Relaxed structures: Ra2SrPtO6

Films of Ra2SrPtO6 with (110) faces were cut to different thicknesses. Each has the bulk's composition, and bare surfaces. The in-plane lattice was held at the bulk's, and all atoms relaxed.

The (110) surface of Ra2SrPtO6 (Fm-3m), 6.1 Å film, relaxed in r2SCAN:
20
Lattice="6.1187 0 0 0 8.6531 0 0 0 18.781" pbc="T T F"
O 1.603 0 6.876
O 4.516 0 6.876
Sr 3.059 4.327 7.626
O 3.059 2.001 8.035
O 3.059 6.652 8.035
Pt 3.059 0 8.058
Ra 0 1.913 8.072
Ra 0 6.74 8.072
O 1.37 4.327 9.21
O 4.749 4.327 9.21
O 1.689 0 9.571
O 4.429 0 9.571
O 0 2.325 10.746
Ra 3.059 2.414 10.709
Pt 0 4.327 10.723
Ra 3.059 6.239 10.709
O 0 6.328 10.746
Sr 0 0 11.155
O 1.456 4.327 11.905
O 4.662 4.327 11.905

The (110) surface of Ra2SrPtO6 (Fm-3m), 6.1 Å film, relaxed in PBEsol:
20
Lattice="6.0703 0 0 0 8.5847 0 0 0 18.781" pbc="T T F"
O 1.58 0 6.89
O 4.49 0 6.89
Sr 3.035 4.292 7.63
Pt 3.035 0 8.086
Ra 0 1.879 8.076
O 3.035 1.988 8.064
O 3.035 6.597 8.064
Ra 0 6.705 8.076
O 1.372 4.292 9.202
O 4.699 4.292 9.202
O 1.664 0 9.579
O 4.407 0 9.579
O 0 2.305 10.717
Ra 3.035 2.413 10.705
Pt 0 4.292 10.695
Ra 3.035 6.172 10.705
O 0 6.28 10.717
Sr 0 0 11.151
O 1.455 4.292 11.891
O 4.615 4.292 11.891

The (110) surface of Ra2SrPtO6 (Fm-3m), 9.1 Å film, relaxed in r2SCAN:
30
Lattice="6.1187 0 0 0 8.6531 0 0 0 21.8162" pbc="T T F"
O 1.57 0 6.686
O 4.549 0 6.686
Pt 3.059 0 7.795
O 3.059 1.994 7.849
O 3.059 6.659 7.849
Sr 3.059 4.327 7.901
Ra 0 1.941 8.027
Ra 0 6.712 8.027
O 1.704 0 9.276
O 4.415 0 9.276
O 1.356 4.327 9.444
O 4.763 4.327 9.444
Sr 0 0 10.908
Ra 3.059 2.14 10.908
O 0 2.359 10.908
Pt 0 4.327 10.908
O 0 6.294 10.908
Ra 3.059 6.513 10.908
O 1.356 4.327 12.372
O 4.763 4.327 12.372
O 1.704 0 12.54
O 4.415 0 12.54
Ra 0 1.941 13.789
Ra 0 6.712 13.789
Sr 3.059 4.327 13.915
Pt 3.059 0 14.022
O 3.059 1.994 13.967
O 3.059 6.659 13.967
O 1.57 0 15.131
O 4.549 0 15.131

The (110) surface of Ra2SrPtO6 (Fm-3m), 9.1 Å film, relaxed in PBEsol:
30
Lattice="6.0703 0 0 0 8.5847 0 0 0 21.8162" pbc="T T F"
O 1.55 0 6.696
O 4.521 0 6.696
Pt 3.035 0 7.831
O 3.035 1.979 7.895
Sr 3.035 4.292 7.924
O 3.035 6.606 7.895
Ra 0 1.905 8.038
Ra 0 6.68 8.038
O 1.672 0 9.29
O 4.398 0 9.29
O 1.349 4.292 9.453
O 4.721 4.292 9.453
Sr 0 0 10.908
Ra 3.035 2.12 10.908
O 0 2.332 10.908
Pt 0 4.292 10.908
O 0 6.253 10.908
Ra 3.035 6.464 10.908
O 1.349 4.292 12.363
O 4.721 4.292 12.363
O 1.672 0 12.526
O 4.398 0 12.526
Ra 0 1.905 13.778
Ra 0 6.68 13.778
O 3.035 1.979 13.922
Sr 3.035 4.292 13.892
O 3.035 6.606 13.922
Pt 3.035 0 13.985
O 1.55 0 15.12
O 4.521 0 15.12

The (110) surface of Ra2SrPtO6 (Fm-3m), 12.1 Å film, relaxed in r2SCAN:
40
Lattice="6.1187 0 0 0 8.6531 0 0 0 24.8515" pbc="T T F"
O 1.596 0 6.732
O 4.523 0 6.732
Sr 3.059 4.327 7.756
Pt 3.059 0 7.891
O 3.059 1.985 7.932
O 3.059 6.668 7.932
Ra 0 1.914 8.039
Ra 0 6.739 8.039
O 1.351 4.327 9.275
O 4.768 4.327 9.275
O 1.691 0 9.357
O 4.428 0 9.357
Pt 0 4.327 10.726
O 0 2.363 10.763
O 0 6.29 10.763
Ra 3.059 2.14 10.864
Ra 3.059 6.514 10.864
Sr 0 0 11.094
O 1.382 4.327 12.109
O 4.737 4.327 12.109
O 1.677 0 12.742
O 4.441 0 12.742
Sr 3.059 4.327 13.757
Ra 0 2.187 13.987
Ra 0 6.466 13.987
Pt 3.059 0 14.126
O 3.059 1.963 14.088
O 3.059 6.69 14.088
O 1.369 4.327 15.494
O 4.75 4.327 15.494
O 1.709 0 15.576
O 4.41 0 15.576
Ra 3.059 2.413 16.813
Ra 3.059 6.24 16.813
O 0 2.342 16.92
O 0 6.311 16.92
Pt 0 4.327 16.961
Sr 0 0 17.095
O 1.463 4.327 18.119
O 4.655 4.327 18.119

The (110) surface of Ra2SrPtO6 (Fm-3m), 12.1 Å film, relaxed in PBEsol:
40
Lattice="6.0703 0 0 0 8.5847 0 0 0 24.8515" pbc="T T F"
O 1.572 0 6.774
O 4.498 0 6.774
Sr 3.035 4.292 7.779
Pt 3.035 0 7.948
O 3.035 1.972 7.994
O 3.035 6.613 7.994
Ra 0 1.882 8.072
Ra 0 6.702 8.072
O 1.339 4.292 9.278
O 4.731 4.292 9.278
O 1.663 0 9.396
O 4.408 0 9.396
Pt 0 4.292 10.725
O 0 2.336 10.767
O 0 6.248 10.767
Ra 3.035 2.119 10.877
Ra 3.035 6.466 10.877
Sr 0 0 11.118
O 1.372 4.292 12.108
O 4.698 4.292 12.108
O 1.663 0 12.744
O 4.407 0 12.744
Sr 3.035 4.292 13.734
Ra 0 2.173 13.975
Ra 0 6.411 13.975
Pt 3.035 0 14.126
O 3.035 1.956 14.084
O 3.035 6.629 14.084
O 1.372 4.292 15.456
O 4.698 4.292 15.456
O 1.696 0 15.573
O 4.375 0 15.573
Ra 3.035 2.41 16.78
Ra 3.035 6.175 16.78
O 0 2.321 16.858
Pt 0 4.292 16.904
O 0 6.264 16.858
Sr 0 0 17.073
O 1.463 4.292 18.078
O 4.608 4.292 18.078
